Relaxed structures: I41/a CaMoO4(001) on P63mc CdSe(11-20)

2 cells of CaMoO4(001) on 1 of CdSe(11-20), with [1-10] along [0001]; the film is strained by +1.8% and −4.3% in the plane and +1.0% along its normal. The learned potential PET-MAD placed the film on the substrate, for up to three pairs of terminations. DFT then relaxed up to 6 Å on each side of the interface, with the rest of the substrate held and the rest of the film rigid, and the same atoms of each slab alone.

The strained slab of I41/a CaMoO4(001) alone (14 Ca, 14 Mo and 56 O atoms), relaxed in r2SCAN+rVV10:
84
Lattice="7.0487 0 0 0 7.4971 0 0 0 33.6" pbc="T T F"
O 3.553 0.335 7.299
O 4.032 3.21 7.298
O 0.029 4.084 7.299
O 0.508 6.959 7.298
Ca 0.269 1.773 8.3
Mo 3.793 1.773 8.269
Mo 0.268 5.521 8.269
Ca 3.793 5.521 8.3
O 5.285 1.448 9.212
O 2.301 2.097 9.212
O 1.76 5.197 9.212
O 5.826 5.846 9.212
O 0.621 0.191 10.14
O 6.967 3.353 10.141
O 4.145 3.94 10.14
O 3.443 7.102 10.141
Ca 2.032 3.649 11.091
Ca 5.556 7.397 11.091
Mo 5.556 3.649 11.165
Mo 2.032 7.397 11.165
O 2.341 1.398 12.082
O 5.257 2.153 12.088
O 5.865 5.146 12.082
O 1.732 5.901 12.088
O 7.026 0.287 12.961
O 0.574 3.264 12.97
O 3.501 4.035 12.961
O 4.098 7.012 12.97
Mo 0.27 1.774 13.902
Mo 3.795 5.522 13.902
Ca 3.794 1.775 13.957
Ca 0.27 5.523 13.957
O 1.67 1.451 14.929
O 5.919 2.085 14.933
O 5.195 5.199 14.929
O 2.395 5.834 14.933
O 4.157 0.213 15.832
O 3.432 3.326 15.836
O 0.633 3.961 15.832
O 6.956 7.075 15.836
Ca 5.557 3.648 16.808
Ca 2.033 7.396 16.808
Mo 2.032 3.648 16.863
Mo 5.556 7.396 16.863
O 5.859 1.389 17.796
O 1.74 2.16 17.805
O 2.335 5.138 17.796
O 5.264 5.909 17.805
O 3.501 0.287 18.67
O 4.098 3.264 18.679
O 7.026 4.035 18.67
O 0.574 7.012 18.679
Mo 3.795 1.774 19.611
Mo 0.27 5.522 19.611
Ca 0.27 1.775 19.666
Ca 3.794 5.523 19.666
O 5.195 1.451 20.638
O 2.395 2.085 20.642
O 1.67 5.199 20.638
O 5.919 5.834 20.642
O 0.633 0.214 21.581
O 6.955 3.326 21.582
O 4.157 3.963 21.581
O 3.43 7.075 21.582
Ca 2.031 3.647 22.549
Ca 5.556 7.395 22.549
Mo 5.556 3.647 22.606
Mo 2.032 7.395 22.606
O 2.305 1.435 23.488
O 5.291 2.11 23.491
O 5.829 5.183 23.488
O 1.767 5.859 23.491
O 0.037 0.203 24.432
O 0.512 3.341 24.437
O 3.562 3.952 24.432
O 4.037 7.089 24.437
Mo 0.268 1.771 25.308
Ca 3.792 1.771 25.286
Ca 0.268 5.52 25.286
Mo 3.793 5.52 25.308
O 1.68 1.596 26.32
O 5.903 1.944 26.319
O 5.205 5.344 26.32
O 2.379 5.693 26.319
